Relaxed structures from a DFT study of one Fe atom on free-standing monolayer 1H-MoTe2 with O in place of one Te of the upper face

They can include metastable forms and reference structures, such as a clean host or a free molecule. Learned potentials proposed many of the starting structures, and made any amorphous part.

A slab (FeMo21OTe41, net moment 2 μB), relaxed in r2SCAN+rVV10:
64
Lattice="15.928 3.0653 0 -10.6187 12.2614 0 0 0 18" pbc="T T F"
Te 0.015 0.011 6.695
Te -1.781 3.047 7.038
Te 1.788 3.053 6.997
Te 5.331 3.08 7.024
Te 8.872 3.088 7.047
Te 12.419 3.118 7.04
Te -3.532 6.132 7.037
Te 0.013 6.135 7.018
Te 3.547 6.125 7.045
Te 10.604 6.16 7.021
Te -5.293 9.204 7.006
Te -1.755 9.201 7.041
Te 1.789 9.212 7.037
Te 5.316 9.195 7.023
Te 8.85 9.215 7.043
Te -7.073 12.292 6.994
Te -3.523 12.279 7.039
Te 0.017 12.281 7.019
Te 3.57 12.279 6.997
Te 7.066 12.272 6.994
Te 7.086 6.143 7.052
Mo 1.63 0.936 8.703
Mo 14.39 3.977 8.725
Mo 5.324 13.476 8.702
Mo 5.303 1.046 8.816
Mo 0.031 4.077 8.8
Mo 3.549 4.053 8.82
Mo 7.087 4.091 8.84
Mo 10.632 4.158 8.824
Mo -1.75 7.142 8.829
Mo 12.35 7.144 8.82
Mo -5.302 7.18 8.826
Mo 1.774 7.158 8.827
Mo 5.311 7.166 8.839
Mo 8.857 7.173 8.844
Mo -7.085 10.238 8.775
Mo -3.544 10.227 8.822
Mo 0.02 10.243 8.825
Mo 3.579 10.247 8.815
Mo 7.06 10.246 8.817
Mo -1.741 13.296 8.834
Mo 1.808 13.295 8.8
O -10.555 12.243 9.75
Te 1.735 2.947 10.576
Te -1.709 3.027 10.621
Te 5.311 3.061 10.635
Te 8.883 3.083 10.627
Te 12.481 3.065 10.622
Te -3.532 6.13 10.617
Te 0.02 6.113 10.618
Te 3.533 6.108 10.617
Te 7.082 6.143 10.634
Te -5.334 9.231 10.609
Te -1.759 9.205 10.612
Te 1.799 9.223 10.612
Te 5.315 9.222 10.631
Te 8.84 9.243 10.62
Te -7.18 12.28 10.555
Te -3.543 12.276 10.613
Te 0.041 12.283 10.618
Te 3.633 12.371 10.573
Te 7.021 12.374 10.556
Te 10.618 6.157 10.661
Fe 14.956 3.66 11.305

A slab (FeMo21OTe41, net moment 2 μB), relaxed in r2SCAN+rVV10:
64
Lattice="15.928 3.0653 0 -10.6187 12.2614 0 0 0 18" pbc="T T F"
Te 15.899 3.072 6.695
Te 1.754 3.047 6.994
Te -1.812 3.054 6.995
Te 5.293 3.07 7.023
Te 8.837 3.073 7.045
Te 12.378 3.085 6.998
Te -3.576 6.135 7.039
Te -0.029 6.139 7.006
Te 3.51 6.121 7.043
Te 10.582 6.141 7.024
Te -5.348 9.2 7.019
Te -1.795 9.205 7.041
Te 1.752 9.201 7.037
Te 5.279 9.167 7.021
Te 8.805 9.204 7.047
Te -7.123 12.277 6.996
Te -3.577 12.269 7.037
Te -0.023 12.269 7.018
Te 3.549 12.26 7.038
Te 7.005 12.26 7.039
Te 7.052 6.129 7.053
Mo 1.583 0.937 8.702
Mo 14.291 4.008 8.703
Mo 5.277 13.538 8.724
Mo 5.25 1.04 8.815
Mo -0.028 4.071 8.775
Mo 3.511 4.055 8.816
Mo 7.053 4.08 8.839
Mo 10.631 4.11 8.82
Mo -1.789 7.143 8.822
Mo 1.729 7.144 8.826
Mo 5.274 7.148 8.844
Mo 12.358 7.134 8.816
Mo -5.348 7.17 8.834
Mo 8.829 7.156 8.84
Mo -7.121 10.244 8.8
Mo -3.585 10.221 8.825
Mo -0.015 10.239 8.829
Mo 3.553 10.187 8.82
Mo 6.999 10.192 8.824
Mo -1.79 13.283 8.827
Mo 1.751 13.313 8.801
O -0.027 0.064 9.752
Te -1.748 2.968 10.555
Te 1.688 2.958 10.556
Te 5.271 3.056 10.631
Te 8.858 3.07 10.617
Te 12.496 3.093 10.576
Te -3.564 6.119 10.613
Te -0.032 6.091 10.609
Te 3.49 6.098 10.62
Te 7.054 6.125 10.634
Te 10.609 6.133 10.635
Te -5.362 9.219 10.619
Te -1.796 9.199 10.612
Te 1.754 9.201 10.617
Te 8.804 9.215 10.627
Te -7.235 12.286 10.574
Te -3.592 12.272 10.612
Te -0.008 12.286 10.618
Te 3.53 12.332 10.622
Te 7.02 12.34 10.622
Te 5.273 9.181 10.661
Fe 5.269 14.185 11.305

A slab (FeMo21OTe41), relaxed in r2SCAN+rVV10:
64
Lattice="15.928 3.0653 0 -10.6187 12.2614 0 0 0 18" pbc="T T F"
Fe 5.299 13.208 6.504
Te 0.004 0.267 7.323
Te -1.812 3.116 7.818
Te 1.808 3.111 7.825
Te 12.405 3.101 7.797
Te -0.012 6.137 7.844
Te 5.31 9.115 7.847
Te -5.296 9.192 7.829
Te 3.495 12.15 7.839
Te 7.107 12.161 7.842
Te -7.088 12.302 7.796
Te -0.024 12.252 7.828
Te 5.331 3.077 7.865
Te 8.864 3.061 7.883
Te -3.557 6.143 7.883
Te 3.537 6.12 7.895
Te 7.091 6.111 7.911
Te 10.612 6.133 7.86
Te 1.752 9.146 7.854
Te -1.766 9.196 7.883
Te 8.86 9.151 7.864
Te -3.549 12.262 7.87
Mo 5.293 13.641 9.407
Mo 1.601 0.969 9.488
Mo 14.332 4.041 9.484
Mo 5.276 1.039 9.641
Mo -0.007 4.076 9.61
Mo 10.669 4.099 9.645
Mo -7.08 10.258 9.577
Mo 1.763 13.314 9.575
Mo 3.555 4.062 9.667
Mo 7.091 4.061 9.687
Mo -1.764 7.138 9.667
Mo 1.736 7.13 9.675
Mo 5.304 7.133 9.693
Mo 8.88 7.14 9.689
Mo 12.37 7.141 9.659
Mo -5.342 7.172 9.663
Mo 3.554 10.088 9.65
Mo 7.055 10.098 9.656
Mo -3.563 10.213 9.658
Mo 0.029 10.232 9.656
Mo -1.756 13.267 9.661
O 0 0.089 10.408
Te 3.662 12.351 11.26
Te 6.939 12.367 11.258
Te 1.718 2.95 11.381
Te -1.728 2.958 11.38
Te 12.559 3.083 11.357
Te -5.376 9.234 11.438
Te -1.768 9.206 11.442
Te -7.234 12.285 11.358
Te -3.568 12.265 11.443
Te 0.06 12.289 11.436
Te 5.306 3.039 11.476
Te 8.908 3.051 11.454
Te -3.553 6.129 11.452
Te -0.017 6.078 11.46
Te 3.514 6.094 11.471
Te 7.093 6.11 11.478
Te 10.647 6.107 11.48
Te 1.768 9.183 11.474
Te 5.303 9.169 11.496
Te 8.842 9.2 11.482

A slab (FeMo21OTe41, net moment 2 μB), relaxed in r2SCAN+rVV10:
64
Lattice="15.928 3.0653 0 -10.6187 12.2614 0 0 0 18" pbc="T T F"
Fe 3.374 14.21 6.255
Te 0.018 0.013 7.676
Te 1.792 3.035 8.11
Te -1.773 3.051 8.081
Te 5.323 3.074 8.135
Te 8.849 3.076 8.146
Te 12.403 3.094 8.098
Te -3.542 6.126 8.132
Te 0.005 6.129 8.11
Te 10.599 6.149 8.122
Te -5.308 9.199 8.106
Te -1.768 9.197 8.138
Te 1.774 9.187 8.137
Te 5.307 9.173 8.125
Te 8.836 9.208 8.141
Te -7.09 12.292 8.106
Te -3.544 12.271 8.141
Te -0.007 12.264 8.1
Te 3.563 12.262 8.097
Te 7.057 12.269 8.083
Te 3.54 6.116 8.152
Te 7.077 6.13 8.16
Mo 1.595 0.917 9.823
Mo 14.356 3.991 9.775
Mo 5.316 13.507 9.774
Mo 5.292 1.042 9.925
Mo 0.002 4.061 9.877
Mo 3.546 4.054 9.931
Mo 10.631 4.12 9.926
Mo -1.759 7.136 9.92
Mo 1.759 7.14 9.933
Mo 12.387 7.122 9.907
Mo -5.315 7.169 9.923
Mo 5.304 7.152 9.948
Mo 8.85 7.167 9.943
Mo -7.099 10.231 9.875
Mo -3.556 10.218 9.923
Mo 0.012 10.238 9.921
Mo 3.565 10.211 9.923
Mo 7.041 10.242 9.912
Mo -1.75 13.284 9.928
Mo 1.778 13.292 9.879
Mo 7.082 4.081 9.95
O 0.004 0.005 10.717
Te -1.719 2.942 11.643
Te 12.527 3.088 11.642
Te 3.621 12.369 11.642
Te 6.991 12.379 11.644
Te 1.719 2.947 11.668
Te 5.303 3.054 11.745
Te 8.886 3.067 11.73
Te -3.536 6.11 11.705
Te -0.004 6.082 11.711
Te 3.521 6.102 11.73
Te 7.082 6.134 11.742
Te 10.632 6.139 11.734
Te -5.348 9.22 11.708
Te -1.767 9.196 11.707
Te 1.781 9.207 11.717
Te 5.306 9.212 11.737
Te 8.826 9.239 11.717
Te -7.195 12.275 11.665
Te -3.551 12.267 11.715
Te 0.041 12.284 11.714

A slab (FeMo21OTe41), relaxed in r2SCAN+rVV10:
64
Lattice="15.928 3.0653 0 -10.6187 12.2614 0 0 0 18" pbc="T T F"
Te -1.806 3.277 7.056
Te 7.174 12.2 7.146
Te 12.264 3.041 7.224
Te 10.595 6.148 7.242
Te -3.539 6.222 7.213
Te -5.264 9.226 7.247
Te 8.854 9.191 7.244
Te 1.722 2.943 7.324
Te 5.251 3.053 7.301
Te 8.795 3.068 7.281
Te 15.774 3.097 7.266
Te 0.023 6.149 7.293
Te 3.509 6.101 7.307
Te 7.036 6.114 7.263
Te -1.725 9.239 7.286
Te 1.796 9.228 7.307
Te 5.291 9.192 7.297
Te -7.119 12.254 7.292
Te -3.539 12.285 7.287
Te 0.024 12.279 7.306
Te 3.613 12.324 7.408
Mo 13.877 4.425 8.888
Mo -0.074 4.052 9.046
Mo 10.575 4.108 9.044
Mo -3.537 4.179 8.996
Mo 8.821 7.149 9.035
Mo -5.299 7.176 9.035
Mo -7.064 10.171 9.044
Mo 7.107 10.234 9.046
Mo 1.683 0.838 9.106
Mo 3.471 4.047 9.101
Mo 7.031 4.086 9.08
Mo 5.3 7.132 9.083
Mo -1.779 7.179 9.057
Mo 1.776 7.175 9.099
Mo -3.514 10.24 9.071
Mo 0.031 10.247 9.11
Mo 3.558 10.215 9.114
Mo 5.65 13.229 9.063
Mo -5.332 13.266 9.087
Mo -1.767 13.292 9.093
Mo 1.709 13.307 9.166
Fe 3.919 14.746 9.913
O -10.187 11.889 10.209
Te -0.016 6.114 10.843
Te -3.551 6.168 10.845
Te 10.62 6.186 10.802
Te -5.28 9.198 10.849
Te 8.867 9.187 10.828
Te 1.664 2.929 10.852
Te 5.261 3.048 10.881
Te -1.837 3.15 10.863
Te 8.818 3.091 10.867
Te 12.309 3.181 10.944
Te 3.518 6.104 10.887
Te 7.074 6.129 10.869
Te -1.756 9.205 10.874
Te 1.788 9.21 10.913
Te 5.348 9.187 10.865
Te -7.098 12.197 10.884
Te 7.218 12.194 10.943
Te -3.547 12.269 10.881
Te -0.023 12.27 10.942
Te 3.676 12.298 10.896

A slab (FeMo21OTe41), relaxed in r2SCAN+rVV10:
64
Lattice="15.928 3.0653 0 -10.6187 12.2614 0 0 0 18" pbc="T T F"
Te 0.091 0.069 6.944
Te 3.248 12.02 6.956
Te -0.233 12.162 7.141
Te -1.757 3.15 7.196
Te 12.362 3.089 7.202
Te 8.822 3.047 7.309
Te 1.814 3.112 7.27
Te 5.316 3.066 7.324
Te -3.564 6.114 7.346
Te -0.005 6.137 7.293
Te 3.56 6.143 7.329
Te 7.097 6.125 7.34
Te 10.617 6.141 7.293
Te -1.839 9.142 7.313
Te 1.69 9.135 7.274
Te -5.319 9.183 7.325
Te 5.344 9.184 7.274
Te -3.611 12.243 7.345
Te -7.073 12.255 7.346
Te 8.838 9.217 7.36
Te 7.082 12.307 7.36
Fe 3.687 14.049 8.344
Mo 14.409 4.221 8.941
Mo 1.51 13.075 8.915
Mo 1.66 1.05 9.014
Mo 3.533 10.148 8.998
Mo 5.278 1.05 9.141
Mo -0.001 4.086 9.067
Mo 3.558 4.092 9.114
Mo 7.08 4.071 9.127
Mo 10.617 4.093 9.06
Mo -1.767 7.115 9.119
Mo 1.75 7.139 9.104
Mo 8.878 7.145 9.127
Mo 12.42 7.088 9.096
Mo -5.313 7.169 9.148
Mo 5.329 7.177 9.116
Mo -3.567 10.188 9.135
Mo -0.072 10.222 9.065
Mo 7.032 10.253 9.125
Mo -1.789 13.249 9.098
Mo -7.037 10.184 9.162
Mo 5.745 13.702 9.248
O 0.117 0.243 10.008
Te 12.565 2.99 10.623
Te 3.626 12.367 10.589
Te 1.761 9.23 10.844
Te -1.703 3 10.901
Te 1.747 3.032 10.876
Te 8.896 3.048 10.887
Te 5.307 3.081 10.939
Te -3.535 6.074 10.904
Te 0.01 6.098 10.907
Te 3.541 6.142 10.903
Te 7.092 6.132 10.914
Te 10.658 6.078 10.904
Te -1.773 9.166 10.906
Te 5.256 9.234 10.898
Te 8.821 9.2 10.913
Te -0.044 12.223 10.919
Te -7.193 12.305 10.883
Te -3.566 12.259 10.915
Te -5.287 9.185 10.976
Te 7.146 12.27 11.056

A slab (FeMo21OTe41, net moment 2 μB), relaxed in r2SCAN+rVV10:
64
Lattice="15.928 3.0653 0 -10.6187 12.2614 0 0 0 18" pbc="T T F"
Te 3.207 12.06 6.8
Te 5.298 15.273 7.129
Te 1.762 3.12 7.189
Te 12.408 3.126 7.215
Te 1.708 9.13 7.221
Te -0.132 12.258 7.214
Te 5.271 3.017 7.326
Te -1.766 3.071 7.254
Te 8.803 3.053 7.287
Te -3.56 6.117 7.297
Te -0.034 6.141 7.253
Te 3.527 6.109 7.273
Te 7.063 6.103 7.304
Te 10.607 6.116 7.279
Te -5.345 9.177 7.319
Te -1.835 9.189 7.266
Te 5.358 9.168 7.256
Te 8.861 9.178 7.327
Te -3.643 12.25 7.326
Te -7.204 12.216 7.465
Te 7.027 12.246 7.495
Fe 4.792 13.082 8.387
Mo 3.527 10.263 8.917
Mo 1.781 13.257 8.88
Mo 0.009 4.105 9.048
Mo 14.278 4.081 9.01
Mo -0.03 10.217 9.013
Mo 1.543 1.234 9.071
Mo 3.49 4.072 9.084
Mo 7.048 4.071 9.104
Mo 10.621 4.056 9.051
Mo -5.289 7.136 9.129
Mo 1.75 7.13 9.054
Mo 5.272 7.146 9.072
Mo 8.853 7.117 9.095
Mo 12.398 7.119 9.073
Mo -1.782 7.152 9.073
Mo -3.564 10.198 9.111
Mo -1.827 13.276 9.08
Mo 5.248 1.017 9.154
Mo -7.017 10.072 9.24
Mo 7.092 10.115 9.161
Mo 6.132 14.02 9.802
O 0.001 0.416 10.19
Te 3.722 12.416 10.583
Te -1.735 3.019 10.844
Te 12.491 3.017 10.755
Te 1.792 9.246 10.773
Te 5.221 9.207 10.845
Te 0.053 12.283 10.774
Te 8.853 3.049 10.875
Te 1.711 3.142 10.941
Te 5.261 3.069 10.912
Te -3.506 6.084 10.886
Te -0.012 6.138 10.863
Te 3.508 6.13 10.87
Te 7.046 6.125 10.881
Te 10.639 6.071 10.867
Te 8.9 9.108 10.925
Te -1.741 9.202 10.863
Te -3.572 12.25 10.913
Te -7.301 12.281 10.869
Te -5.21 9.137 10.993
Te 7.298 12.042 11.2

A slab (FeMo21OTe41), relaxed in r2SCAN+rVV10:
64
Lattice="15.928 3.0653 0 -10.6187 12.2614 0 0 0 18" pbc="T T F"
Te 15.912 3.066 6.989
Te 1.771 3.205 7.23
Te -5.171 9.106 7.222
Te 3.413 12.192 7.228
Te -0.002 6.168 7.34
Te 5.286 9.172 7.347
Te 7.044 12.166 7.293
Te -7.022 12.341 7.293
Te -0.041 12.26 7.341
Te -1.754 3.043 7.351
Te 5.323 3.106 7.351
Te 8.844 3.07 7.393
Te 12.4 3.067 7.357
Te -3.509 6.089 7.371
Te 3.542 6.139 7.397
Te 7.087 6.145 7.4
Te 10.626 6.117 7.364
Te -1.741 9.192 7.372
Te 1.768 9.195 7.385
Te 8.878 9.174 7.368
Te -3.53 12.25 7.354
Fe -8.864 11.245 8.667
Mo 1.54 1.277 9.033
Mo 14.348 3.973 9.046
Mo 4.974 13.343 9.033
Mo 5.344 1.076 9.129
Mo 0.043 4.129 9.127
Mo -5.269 7.168 9.147
Mo -6.826 10.069 9.053
Mo -3.553 10.184 9.144
Mo 7.052 10.156 9.131
Mo 1.752 13.231 9.127
Mo 3.51 4.048 9.153
Mo 7.062 4.098 9.183
Mo 10.637 4.095 9.163
Mo -1.755 7.143 9.163
Mo 12.397 7.108 9.158
Mo 1.749 7.151 9.173
Mo 5.303 7.177 9.183
Mo 8.885 7.151 9.179
Mo 0.003 10.246 9.166
Mo 3.558 10.263 9.15
Mo -1.779 13.264 9.166
O 15.871 3.086 9.95
Te -7.223 12.28 10.727
Te 6.994 12.372 10.729
Te -1.698 2.944 10.89
Te 12.519 3.066 10.889
Te -3.52 6.092 10.948
Te -1.764 9.198 10.948
Te 1.784 9.215 10.948
Te 8.856 9.225 10.945
Te -3.576 12.247 10.945
Te 1.714 3.084 11.003
Te 5.29 3.054 10.972
Te 8.867 3.061 10.956
Te -0.009 6.127 10.971
Te 3.528 6.111 10.952
Te 7.088 6.147 10.972
Te 10.647 6.113 10.978
Te -5.259 9.16 11.011
Te 5.308 9.228 10.976
Te -0.008 12.278 10.968
Te 3.491 12.298 11.002

A slab (FeMo21OTe41), relaxed in r2SCAN+rVV10:
64
Lattice="15.928 3.0653 0 -10.6187 12.2614 0 0 0 18" pbc="T T F"
Te 15.915 3.073 6.975
Te 1.782 3.2 7.144
Te 3.429 12.199 7.14
Te -1.765 3.036 7.27
Te 5.314 3.068 7.296
Te 8.841 3.077 7.315
Te 12.412 3.092 7.272
Te -3.535 6.113 7.314
Te 3.553 6.149 7.305
Te 10.621 6.136 7.29
Te -0.015 6.177 7.252
Te 7.09 6.155 7.321
Te -5.255 9.16 7.265
Te -1.777 9.208 7.306
Te 1.768 9.204 7.293
Te 5.325 9.215 7.291
Te 8.856 9.221 7.34
Te -3.578 12.254 7.321
Te -0.056 12.269 7.253
Te -7.137 12.272 7.451
Te 7.049 12.309 7.451
Mo 1.55 1.274 8.965
Mo 14.339 3.989 8.989
Mo 0.026 4.127 9.028
Mo 1.747 13.256 9.026
Mo 4.987 13.35 8.963
Mo 5.333 1.079 9.131
Mo 3.514 4.067 9.075
Mo 7.062 4.108 9.106
Mo 10.642 4.103 9.083
Mo 12.403 7.113 9.086
Mo -5.27 7.166 9.13
Mo -1.757 7.151 9.09
Mo 1.752 7.156 9.077
Mo 5.305 7.186 9.103
Mo 8.881 7.159 9.114
Mo -3.547 10.195 9.123
Mo 7.049 10.178 9.138
Mo 0.001 10.25 9.077
Mo 3.552 10.264 9.07
Mo -1.783 13.274 9.093
Mo -6.857 10.091 9.187
Fe -8.929 11.289 9.515
O -0.003 0.003 9.939
Te -1.69 2.959 10.816
Te 12.51 3.065 10.809
Te 1.712 3.109 10.902
Te 5.295 3.105 10.912
Te 8.868 3.073 10.877
Te -3.494 6.082 10.893
Te -0.001 6.126 10.877
Te 3.523 6.127 10.867
Te 10.651 6.114 10.903
Te 7.083 6.154 10.896
Te -1.733 9.197 10.887
Te 1.777 9.215 10.859
Te 5.27 9.209 10.917
Te 8.868 9.199 10.915
Te 7.025 12.249 10.937
Te -7.091 12.326 10.932
Te -3.537 12.263 10.91
Te 0.001 12.287 10.874
Te 3.471 12.303 10.899
Te -5.186 9.126 11.025

A slab (FeMo21OTe41, net moment 2 μB), relaxed in r2SCAN+rVV10:
64
Lattice="15.928 3.0653 0 -10.6187 12.2614 0 0 0 18" pbc="T T F"
Te 15.913 3.076 6.695
Te 1.785 3.042 7.041
Te -1.785 3.059 6.998
Te 5.325 3.095 7.02
Te 8.848 3.086 7.041
Te 12.388 3.101 6.995
Te -3.55 6.135 7.038
Te -0.007 6.136 7.02
Te 3.53 6.13 7.045
Te 10.599 6.155 7.024
Te -5.328 9.213 7.018
Te -1.788 9.211 7.04
Te 1.76 9.204 7.04
Te 5.294 9.2 7.023
Te 8.825 9.221 7.044
Te -7.107 12.31 7.037
Te -3.56 12.285 7.036
Te -0.018 12.274 7.006
Te 3.546 12.271 6.993
Te 7.043 12.281 6.997
Te 7.07 6.149 7.052
Mo 1.543 0.904 8.725
Mo 14.301 4.007 8.703
Mo 5.288 13.475 8.702
Mo 5.303 1.09 8.819
Mo -0.025 4.077 8.801
Mo 3.579 4.074 8.825
Mo 7.077 4.1 8.844
Mo 10.635 4.119 8.817
Mo 12.379 7.133 8.817
Mo -5.323 7.175 8.827
Mo -1.773 7.154 8.826
Mo 1.752 7.151 8.834
Mo 5.291 7.174 8.839
Mo 8.843 7.175 8.839
Mo -7.12 10.227 8.799
Mo -3.573 10.236 8.829
Mo -0.007 10.248 8.822
Mo 3.548 10.243 8.815
Mo 7.029 10.255 8.818
Mo -1.767 13.294 8.825
Mo 1.774 13.307 8.775
O 5.247 15.31 9.75
Te -1.737 2.958 10.575
Te 1.709 3.015 10.621
Te 8.876 3.08 10.62
Te 12.497 3.089 10.555
Te -3.546 6.121 10.612
Te -0.017 6.114 10.619
Te 3.522 6.124 10.628
Te 10.622 6.143 10.631
Te 7.071 6.153 10.634
Te -5.35 9.218 10.617
Te -1.783 9.214 10.613
Te 1.768 9.223 10.612
Te 5.288 9.227 10.635
Te 8.816 9.242 10.617
Te -7.159 12.257 10.622
Te -3.561 12.287 10.616
Te 0.025 12.296 10.609
Te 3.59 12.37 10.556
Te 6.978 12.379 10.575
Te 5.316 3.083 10.66
Fe 0.984 0.573 11.305

A slab (FeMo21OTe41), relaxed in r2SCAN+rVV10:
64
Lattice="15.928 3.0653 0 -10.6187 12.2614 0 0 0 18" pbc="T T F"
Fe 5.288 13.31 6.574
Te -0.007 0.384 7.183
Te -1.833 3.138 7.741
Te 1.809 3.134 7.749
Te 12.391 3.104 7.7
Te -5.296 9.19 7.748
Te 3.443 12.102 7.718
Te 7.138 12.115 7.727
Te -0.043 12.249 7.746
Te -7.095 12.306 7.701
Te 5.323 3.08 7.789
Te 8.854 3.062 7.808
Te -3.568 6.147 7.809
Te -0.025 6.141 7.768
Te 3.529 6.122 7.825
Te 7.081 6.108 7.842
Te 10.601 6.134 7.783
Te 1.737 9.131 7.779
Te 5.301 9.104 7.763
Te 8.856 9.136 7.791
Te -1.776 9.194 7.808
Te -3.558 12.263 7.793
Mo 5.287 13.657 9.257
Mo 1.591 0.971 9.388
Mo 14.318 4.042 9.384
Mo -0.019 4.081 9.532
Mo -7.09 10.262 9.48
Mo 1.755 13.32 9.477
Mo 5.262 1.039 9.559
Mo 3.553 4.066 9.596
Mo 7.081 4.057 9.614
Mo 10.666 4.099 9.563
Mo -1.774 7.138 9.595
Mo 1.721 7.125 9.606
Mo 5.294 7.133 9.622
Mo 8.874 7.132 9.619
Mo 12.351 7.147 9.587
Mo -5.353 7.174 9.588
Mo 3.549 10.067 9.571
Mo 7.041 10.077 9.577
Mo -3.572 10.214 9.581
Mo 0.021 10.231 9.578
Mo -1.765 13.266 9.583
O -0.012 0.078 10.291
Te 3.673 12.355 11.136
Te 6.912 12.369 11.137
Te 1.706 2.943 11.294
Te -1.74 2.951 11.292
Te 12.558 3.076 11.267
Te -7.253 12.281 11.267
Te 5.298 3.033 11.403
Te 8.905 3.05 11.375
Te -3.566 6.134 11.38
Te -0.031 6.076 11.39
Te 3.504 6.094 11.402
Te 7.083 6.105 11.406
Te 10.639 6.101 11.409
Te -5.396 9.24 11.354
Te -1.777 9.209 11.366
Te 1.758 9.183 11.4
Te 5.294 9.165 11.426
Te 8.832 9.197 11.408
Te -3.579 12.267 11.364
Te 0.061 12.292 11.351

A slab (FeMo21OTe41), relaxed in r2SCAN+rVV10:
64
Lattice="15.928 3.0653 0 -10.6187 12.2614 0 0 0 18" pbc="T T F"
Te 0.009 0.012 6.974
Te -1.774 3.197 7.139
Te 7.185 12.189 7.143
Te 1.776 3.037 7.273
Te 5.307 3.067 7.29
Te 8.861 3.051 7.34
Te -3.537 6.133 7.293
Te 3.548 6.137 7.314
Te 7.089 6.114 7.322
Te 10.622 6.113 7.29
Te 0.029 6.18 7.253
Te -5.267 9.191 7.252
Te -1.761 9.202 7.306
Te 1.777 9.238 7.321
Te 5.303 9.196 7.296
Te 8.852 9.182 7.305
Te -0.064 12.238 7.265
Te -7.112 12.278 7.27
Te -3.562 12.272 7.315
Te 12.439 3.073 7.452
Te 3.572 12.311 7.451
Mo 1.589 0.918 8.989
Mo -0.019 4.126 9.025
Mo 14.373 4.338 8.963
Mo -7.063 10.181 9.028
Mo 5.632 13.351 8.965
Mo 5.262 1.036 9.086
Mo -3.511 4.056 9.07
Mo 3.537 4.065 9.083
Mo 7.063 4.061 9.113
Mo 10.593 4.139 9.138
Mo -1.747 7.141 9.077
Mo 8.876 7.146 9.103
Mo -5.304 7.172 9.077
Mo 1.764 7.172 9.093
Mo 5.329 7.163 9.106
Mo -3.552 10.212 9.09
Mo -0.022 10.242 9.123
Mo 3.572 10.175 9.131
Mo 7.068 10.256 9.074
Mo -1.782 13.248 9.13
Mo 1.544 13.158 9.187
Fe 3.618 14.354 9.517
O -0.001 0.006 9.939
Te 1.703 2.966 10.808
Te -7.216 12.251 10.817
Te -1.704 3.109 10.899
Te 5.273 3.051 10.904
Te 8.836 3.053 10.916
Te 12.398 3.124 10.937
Te -3.533 6.12 10.857
Te 0.016 6.122 10.873
Te 3.531 6.115 10.877
Te 7.092 6.122 10.895
Te 10.644 6.164 10.917
Te -5.318 9.204 10.877
Te -1.792 9.168 10.887
Te 1.764 9.198 10.909
Te 5.345 9.194 10.912
Te 8.848 9.218 10.867
Te 3.596 12.244 10.934
Te -3.61 12.252 10.892
Te 7.141 12.296 10.902
Te -0.127 12.195 11.026
